Relaxed surfaces of LuCr2Zn4 (I4/mmm)

Miller indices refer to the conventional cell with roughly a = 6.7 Å, c = 5.0 Å. A slab's termination, or an adsorbate's site, needn't be the most stable one. Unless it was free, the lattice is the bulk crystal's, which may come from another functional.

A (110) slab (12 Cr, 6 Lu and 24 Zn atoms), relaxed in r2SCAN with the first 14 atoms held:
42
Lattice="5.0548 0 0 0 9.3578 0 0 0 27.4757" pbc="T T F"
Zn 0 0 12.299
Zn 2.527 4.679 12.299
Cr 1.264 2.339 12.837
Cr 3.791 2.339 12.837
Cr 1.264 7.018 12.837
Cr 3.791 7.018 12.837
Zn 2.527 0 13.376
Zn 0 4.679 13.376
Lu 0 0 15.177
Zn 2.527 1.801 15.177
Zn 0 2.878 15.177
Lu 2.527 4.679 15.177
Zn 0 6.48 15.177
Zn 2.527 7.557 15.177
Zn 2.527 0 7.614
Zn 0 4.679 7.614
Cr 1.264 2.339 8.235
Cr 3.791 2.339 8.235
Cr 1.264 7.018 8.235
Cr 3.791 7.018 8.235
Zn 0 0 8.387
Zn 2.527 4.679 8.387
Lu 2.527 0 10.444
Lu 0 4.679 10.444
Zn 0 1.744 10.5
Zn 2.527 2.935 10.5
Zn 2.527 6.423 10.5
Zn 0 7.614 10.5
Zn 2.527 0 16.967
Zn 0 4.679 16.967
Cr 1.264 2.339 17.527
Cr 3.791 2.339 17.527
Cr 1.264 7.018 17.527
Cr 3.791 7.018 17.527
Zn 0 0 18.111
Zn 2.527 4.679 18.111
Lu 2.527 0 19.793
Lu 0 4.679 19.793
Zn 0 1.772 19.978
Zn 2.527 2.907 19.978
Zn 2.527 6.451 19.978
Zn 0 7.586 19.978

A (112) slab (20 Cr, 10 Lu and 40 Zn atoms), relaxed in r2SCAN:
70
Lattice="9.3578 0 0 0 10.6357 0 0 0 25.8468" pbc="T T F"
Zn 4.679 4.08 7.831
Zn 4.679 9.398 7.831
Zn 2.878 2.47 8.487
Zn 6.48 2.47 8.487
Cr 2.26 5.093 8.472
Cr 7.098 5.093 8.472
Zn 2.878 7.788 8.487
Zn 6.48 7.788 8.487
Cr 2.26 10.411 8.472
Cr 7.098 10.411 8.472
Lu 0 2.524 8.683
Lu 0 7.842 8.683
Zn 4.679 0.926 9.278
Zn 4.679 6.244 9.278
Zn 0 5.245 9.862
Zn 0 10.563 9.862
Cr 2.342 0.981 10.682
Cr 7.016 0.981 10.682
Lu 4.679 3.654 10.741
Cr 2.342 6.299 10.682
Cr 7.016 6.299 10.682
Lu 4.679 8.971 10.741
Zn 1.795 3.655 10.765
Zn 7.563 3.655 10.765
Zn 1.795 8.973 10.765
Zn 7.563 8.973 10.765
Zn 0 2.036 11.601
Zn 0 7.353 11.601
Zn 4.679 1.079 12.059
Zn 4.679 6.397 12.059
Cr 2.361 2.146 12.923
Cr 6.997 2.146 12.923
Lu 0 4.805 12.923
Zn 2.885 4.805 12.923
Zn 6.473 4.805 12.923
Cr 2.361 7.464 12.923
Cr 6.997 7.464 12.923
Lu 0 10.123 12.923
Zn 2.885 10.123 12.923
Zn 6.473 10.123 12.923
Zn 4.679 3.213 13.787
Zn 4.679 8.531 13.787
Zn 0 2.256 14.246
Zn 0 7.574 14.246
Zn 1.795 0.637 15.082
Lu 4.679 0.638 15.106
Zn 7.563 0.637 15.082
Zn 1.795 5.954 15.082
Lu 4.679 5.956 15.106
Zn 7.563 5.954 15.082
Cr 2.342 3.311 15.165
Cr 7.016 3.311 15.165
Cr 2.342 8.629 15.165
Cr 7.016 8.629 15.165
Zn 0 4.365 15.985
Zn 0 9.683 15.985
Zn 4.679 3.365 16.569
Zn 4.679 8.683 16.569
Lu 0 1.768 17.164
Lu 0 7.085 17.164
Zn 2.878 1.822 17.359
Zn 6.48 1.822 17.359
Cr 2.26 4.517 17.375
Cr 7.098 4.517 17.375
Zn 2.878 7.139 17.359
Zn 6.48 7.139 17.359
Cr 2.26 9.834 17.375
Cr 7.098 9.834 17.375
Zn 4.679 0.212 18.015
Zn 4.679 5.53 18.015

A (101) slab (12 Cr, 6 Lu and 24 Zn atoms, net moment 0.6 μB), relaxed in r2SCAN:
42
Lattice="6.6169 0 0 0 8.3268 0 0 0 27.2906" pbc="T T F"
Lu 0 0.217 8.026
Cr 3.308 0.775 8.645
Cr 0 5.023 8.638
Zn 1.323 2.704 8.898
Zn 5.294 2.704 8.898
Zn 2.075 6.778 8.928
Zn 4.542 6.778 8.928
Zn 2.062 4.736 10.376
Zn 4.555 4.736 10.376
Zn 1.279 0.623 10.52
Zn 5.338 0.623 10.52
Cr 0 6.539 10.599
Cr 3.308 2.349 10.667
Lu 0 3.147 11.64
Lu 3.308 7.267 11.688
Cr 3.308 3.867 12.634
Cr 0 8.013 12.692
Zn 2.032 1.477 12.9
Zn 4.585 1.477 12.9
Zn 1.261 5.629 12.851
Zn 5.356 5.629 12.851
Zn 1.276 3.565 14.39
Zn 5.341 3.565 14.39
Zn 2.047 7.74 14.44
Zn 4.57 7.74 14.44
Cr 3.308 5.356 14.599
Cr 0 1.175 14.657
Lu 0 6.102 15.603
Lu 3.308 1.895 15.651
Cr 0 2.694 16.623
Cr 3.308 6.83 16.691
Zn 2.029 4.419 16.77
Zn 4.588 4.419 16.77
Zn 1.246 0.306 16.914
Zn 5.37 0.306 16.914
Zn 1.985 2.338 18.393
Zn 4.632 2.338 18.393
Zn 1.233 6.591 18.362
Zn 5.384 6.591 18.362
Cr 0 4.267 18.645
Cr 3.308 0.019 18.653
Lu 3.308 4.825 19.264

A (001) slab (12 Cr, 6 Lu and 24 Zn atoms, net moment 3.4 μB), relaxed in r2SCAN:
42
Lattice="6.6169 0 0 0 6.6169 0 0 0 30.4044" pbc="T T F"
Cr 3.308 0 7.743
Zn 2.05 2.085 8.957
Zn 4.567 2.085 8.957
Zn 2.05 4.532 8.957
Zn 4.567 4.532 8.957
Lu 0 0 9.093
Cr 3.308 0 10.101
Cr 0 3.308 10.06
Zn 1.274 1.276 11.45
Zn 5.343 1.276 11.45
Lu 3.308 3.308 11.496
Zn 1.274 5.341 11.45
Zn 5.343 5.341 11.45
Cr 3.308 0 12.686
Cr 0 3.308 12.658
Zn 2.031 2.033 13.941
Zn 4.586 2.033 13.941
Zn 2.031 4.584 13.941
Zn 4.586 4.584 13.941
Lu 0 0 13.971
Cr 3.308 0 15.211
Cr 0 3.308 15.194
Lu 3.308 3.308 16.433
Zn 1.277 1.276 16.464
Zn 5.34 1.276 16.464
Zn 1.277 5.341 16.464
Zn 5.34 5.341 16.464
Cr 3.308 0 17.746
Cr 0 3.308 17.719
Lu 0 0 18.908
Zn 2.035 2.033 18.954
Zn 4.582 2.033 18.954
Zn 2.035 4.584 18.954
Zn 4.582 4.584 18.954
Cr 3.308 0 20.344
Cr 0 3.308 20.303
Lu 3.308 3.308 21.311
Zn 1.258 1.224 21.447
Zn 5.359 1.224 21.447
Zn 1.258 5.393 21.447
Zn 5.359 5.393 21.447
Cr 0 3.308 22.661

A (301) slab (24 Cr, 12 Lu and 48 Zn atoms), relaxed in r2SCAN:
84
Lattice="6.6169 0 0 0 16.5452 0 0 0 26.3587" pbc="T T F"
Cr 3.308 8.129 7.69
Cr 0 16.402 7.69
Zn 2.035 4.027 7.95
Zn 4.582 4.027 7.95
Zn 1.274 12.299 7.95
Zn 5.343 12.299 7.95
Lu 3.308 1.176 8.188
Zn 1.239 6.57 8.246
Zn 5.378 6.57 8.246
Lu 0 9.448 8.188
Zn 2.069 14.842 8.246
Zn 4.547 14.842 8.246
Cr 0 2.18 8.642
Cr 3.308 10.453 8.642
Cr 0 4.522 9.592
Cr 3.308 12.795 9.592
Zn 1.286 0.242 10.013
Zn 5.331 0.242 10.013
Zn 2.022 8.514 10.013
Zn 4.594 8.514 10.013
Lu 3.308 5.696 10.136
Lu 0 13.969 10.136
Zn 2.04 2.872 10.314
Zn 4.577 2.872 10.314
Zn 1.269 11.144 10.314
Zn 5.348 11.144 10.314
Cr 0 6.812 10.683
Cr 3.308 15.085 10.683
Cr 3.308 0.859 11.635
Cr 0 9.132 11.635
Zn 1.273 4.818 12.006
Zn 5.344 4.818 12.006
Zn 2.036 13.09 12.006
Zn 4.581 13.09 12.006
Lu 0 2.013 12.182
Lu 3.308 10.286 12.182
Zn 2.041 7.446 12.333
Zn 4.576 7.446 12.333
Zn 1.267 15.718 12.333
Zn 5.35 15.718 12.333
Cr 3.308 3.143 12.698
Cr 0 11.416 12.698
Cr 3.308 5.463 13.661
Cr 0 13.735 13.661
Zn 2.041 1.16 14.026
Zn 4.576 1.16 14.026
Zn 1.267 9.433 14.026
Zn 5.35 9.433 14.026
Lu 0 6.593 14.176
Lu 3.308 14.866 14.176
Zn 1.273 3.788 14.352
Zn 5.344 3.788 14.352
Zn 2.036 12.061 14.352
Zn 4.581 12.061 14.352
Cr 3.308 7.747 14.724
Cr 0 16.02 14.724
Cr 0 1.794 15.676
Cr 3.308 10.067 15.676
Zn 2.04 5.734 16.045
Zn 4.577 5.734 16.045
Zn 1.269 14.007 16.045
Zn 5.348 14.007 16.045
Lu 3.308 2.91 16.222
Lu 0 11.183 16.222
Zn 2.022 0.092 16.346
Zn 4.594 0.092 16.346
Zn 1.286 8.364 16.346
Zn 5.331 8.364 16.346
Cr 0 4.084 16.766
Cr 3.308 12.357 16.766
Cr 0 6.426 17.716
Cr 3.308 14.698 17.716
Zn 1.239 2.036 18.112
Zn 5.378 2.036 18.112
Zn 2.069 10.309 18.112
Zn 4.547 10.309 18.112
Lu 3.308 7.431 18.17
Lu 0 15.703 18.17
Zn 2.035 4.58 18.409
Zn 4.582 4.58 18.409
Zn 1.274 12.852 18.409
Zn 5.343 12.852 18.409
Cr 3.308 0.477 18.669
Cr 0 8.75 18.669
